Relaxed point defects in SrSiO3 (P21/c)

Each is one defect in a periodic cell, named by the atoms that it adds and removes. Nearby atoms may have rearranged, and its site needn't be the most stable one. Unless it was free, the lattice is the bulk crystal's, which may come from another functional.

One interstitial H atom (HO48Si16Sr16, charge +1), loosely relaxed in r2SCAN:
81
Lattice="7.476 -6.0794 -0.0141 7.476 6.0794 -0.0141 1.3761 0 12.0139" pbc="T T T"
O 9.623 -3.438 0.545
O 10.163 -0.8 0.522
O 9.533 2.718 0.476
O 2.67 -0.749 0.555
Si 5.666 -2.515 1.049
Si 5.752 3.568 1.121
O 6.466 5.003 1.215
O 6.409 -1.106 1.273
Si 10.135 -2.12 1.414
Si 10.085 3.977 1.39
Sr 8.313 -5.478 1.549
Sr 8.31 0.612 1.461
O 6.44 -3.767 1.691
O 4.181 -2.52 1.84
O 6.478 2.322 1.815
O 11.717 -2.47 1.865
Sr 12.035 0.531 1.902
Sr 4.524 0.583 1.931
O 9.305 -1.942 2.764
O 9.286 4.179 2.759
O 10.04 1.062 3.198
O 2.568 1.272 3.349
Sr 7.151 -2.365 3.74
O 7.637 -5.441 4.137
O 7.653 0.449 4.106
Sr 7.312 3.611 4.094
O 5.327 -0.669 4.21
O 12.88 -0.679 4.227
Sr 11.059 -2.431 4.48
Sr 10.986 3.642 4.501
Si 9.174 -5.058 4.644
Si 9.228 0.873 4.557
O 12.897 2.015 4.79
Si 6.159 0.52 4.89
Si 13.608 0.579 4.898
O 5.498 1.982 4.856
O 9.142 2.218 5.414
O 9.8 -0.379 5.481
O 2.283 -0.237 5.53
O 9.058 -3.72 5.575
H 8.148 -2.994 6.015
O 7.274 -2.324 6.423
O 6.564 0.262 6.48
O 14.003 0.393 6.502
O 7.19 3.879 6.576
Si 10.197 -0.557 7.085
Si 2.693 -0.502 7.117
O 3.355 -1.963 7.152
O 10.905 -1.992 7.209
Si 7.155 -0.984 7.361
Si 14.58 -0.858 7.423
Sr 12.739 2.447 7.497
Sr 5.342 2.459 7.496
O 3.53 0.684 7.798
O 10.927 0.701 7.752
O 8.691 -0.604 7.862
Sr 9.014 2.484 7.898
O 8.677 5.647 7.893
Sr 9.178 -3.709 8.254
O 6.281 -1.257 8.66
O 13.769 -1.056 8.782
O 7.02 -4.12 9.225
O 7.036 1.912 9.232
Sr 4.321 -0.574 10.076
Sr 11.765 -0.533 10.074
O 12.084 2.465 10.114
O 4.667 2.546 10.173
O 9.85 3.755 10.177
O 9.875 -2.305 10.308
Sr 8.01 -0.595 10.454
Sr 8.025 5.469 10.536
Si 6.192 -3.955 10.577
Si 6.237 2.114 10.601
O 9.92 -4.964 10.712
O 9.859 1.077 10.786
Si 10.656 -3.554 10.948
Si 10.576 2.511 10.875
O 6.168 0.759 11.447
O 6.693 -2.638 11.453
O 13.649 0.801 11.451
O 6.801 3.365 11.519

One interstitial H atom (HO48Si16Sr16, charge -1), loosely relaxed in r2SCAN:
81
Lattice="7.476 -6.0794 -0.0141 7.476 6.0794 -0.0141 1.3761 0 12.0139" pbc="T T T"
H 7.122 3.131 0.03
O 9.64 -3.391 0.478
O 2.607 -0.739 0.547
O 9.691 2.694 0.457
O 10.096 -0.742 0.595
Si 5.943 3.509 1
Si 5.711 -2.467 1.139
O 6.464 -1.049 1.201
O 6.468 5.034 1.296
Si 10.17 -2.119 1.423
Si 10.098 3.994 1.391
Sr 8.268 -5.411 1.513
Sr 8.283 0.703 1.502
O 6.421 -3.711 1.85
O 11.73 -2.397 1.908
O 4.212 -2.34 1.892
Sr 12.056 0.42 1.897
Sr 4.558 0.574 1.935
O 6.345 2.292 2.031
O 9.26 4.064 2.745
O 9.287 -2.044 2.765
O 2.583 1.031 3.249
O 10.071 1.047 3.237
O 7.649 -5.473 4.137
Sr 7.325 -2.463 4.114
Sr 7.25 3.616 4.062
O 7.661 0.533 4.15
O 5.402 -0.705 4.295
O 12.874 -0.667 4.312
Sr 3.561 -2.441 4.49
Sr 11.073 -2.438 4.452
Si 1.763 0.923 4.607
Si 9.242 0.908 4.592
Si 6.171 0.54 4.943
Si 13.648 0.579 4.939
O 5.438 1.965 4.903
O 12.926 2.01 4.874
O 9.193 2.257 5.442
O 9.233 -3.812 5.45
O 2.254 -0.366 5.514
O 9.765 -0.365 5.511
O 6.592 0.37 6.546
O 14.092 0.4 6.533
O 7.145 -2.246 6.616
O 7.1 3.844 6.577
O 3.426 -1.979 7.149
Si 2.687 -0.556 7.107
Si 10.179 -0.529 7.114
O 10.893 -1.961 7.213
Si 14.57 -0.901 7.437
Si 7.107 -0.898 7.465
Sr 5.282 2.444 7.517
Sr 12.771 2.446 7.542
O 10.938 0.727 7.746
O 3.446 0.69 7.762
Sr 9.044 -3.589 7.926
O 8.688 -0.537 7.915
Sr 9.026 2.494 7.916
O 8.689 5.471 7.908
O 6.278 -1.002 8.823
O 13.743 -1.011 8.792
O 7.093 -4.039 9.247
O 7.044 2.129 9.294
Sr 4.285 -0.456 10.106
O 4.556 2.308 10.077
O 12.171 2.349 10.131
O 10.025 3.75 10.092
O 9.88 -2.32 10.237
Sr 11.806 -0.538 10.177
Sr 8.044 -0.597 10.548
Si 6.285 -3.988 10.617
Si 6.155 2.182 10.623
Sr 8.06 5.305 10.567
O 9.799 -4.998 10.838
O 9.904 1.083 10.781
Si 10.579 -3.594 10.907
Si 10.657 2.499 10.869
O 6.73 -2.689 11.545
O 13.773 0.743 11.455
O 6.233 0.831 11.48
O 6.342 3.523 11.552

One interstitial H atom (HO48Si16Sr16, atomic moments summing to 0.6 μB), loosely relaxed in r2SCAN:
81
Lattice="7.476 -6.0794 -0.0141 7.476 6.0794 -0.0141 1.3761 0 12.0139" pbc="T T T"
O 9.61 -3.403 0.478
O 2.671 -0.791 0.539
O 10.15 -0.778 0.543
O 9.734 2.642 0.468
Si 5.749 -2.496 1.089
Si 5.7 3.577 1.1
O 6.485 -1.071 1.168
O 6.441 4.998 1.191
Si 10.109 -2.123 1.401
Si 10.152 3.949 1.391
Sr 8.317 -5.477 1.485
Sr 8.323 0.619 1.489
O 6.486 -3.749 1.757
O 6.436 2.324 1.784
O 11.686 -2.464 1.881
O 4.263 -2.418 1.887
Sr 4.586 0.521 1.913
Sr 12.059 0.541 1.882
O 9.302 4.06 2.734
O 9.283 -1.993 2.758
O 2.603 1.039 3.219
O 10.088 1.047 3.209
O 7.676 -5.535 4.112
Sr 7.322 -2.498 4.08
O 7.679 0.573 4.111
Sr 7.323 3.587 4.074
O 5.432 -0.707 4.23
O 12.895 -0.713 4.213
Sr 3.589 -2.432 4.487
Sr 11.055 -2.437 4.471
Si 1.783 0.905 4.579
Si 9.265 0.912 4.567
O 5.455 1.968 4.805
O 12.933 1.963 4.778
Si 6.184 0.54 4.892
Si 13.652 0.531 4.874
O 9.218 -3.83 5.423
O 9.234 2.256 5.426
O 2.305 -0.368 5.494
O 9.774 -0.368 5.481
O 6.573 0.363 6.499
O 14.034 0.354 6.483
O 7.119 -2.26 6.557
O 7.127 3.816 6.552
Si 2.687 -0.543 7.103
Si 10.165 -0.543 7.088
O 3.409 -1.974 7.197
O 10.885 -1.975 7.182
Si 7.085 -0.915 7.414
Si 14.559 -0.919 7.396
Sr 5.283 2.431 7.504
Sr 12.761 2.425 7.495
O 10.923 0.702 7.746
O 3.445 0.701 7.765
Sr 9.019 -3.593 7.902
O 8.669 -0.561 7.869
Sr 9.018 2.48 7.895
O 8.665 5.521 7.865
O 13.737 -1.065 8.754
O 6.264 -1.045 8.773
O 7.053 -4.096 9.223
O 7.044 2.008 9.25
Sr 11.767 -0.557 10.081
Sr 4.287 -0.527 10.083
O 4.606 2.432 10.108
O 12.124 2.457 10.087
O 9.852 -2.337 10.22
O 9.912 3.752 10.18
Sr 8.024 -0.609 10.497
Sr 8.013 5.462 10.489
Si 6.223 -3.962 10.578
Si 6.19 2.127 10.59
O 9.862 -5.014 10.801
O 9.92 1.055 10.774
Si 10.592 -3.587 10.888
Si 10.631 2.493 10.888
O 13.668 0.771 11.422
O 6.723 -2.683 11.501
O 6.182 0.785 11.454
O 6.617 3.43 11.515
H 8.869 2.946 11.815
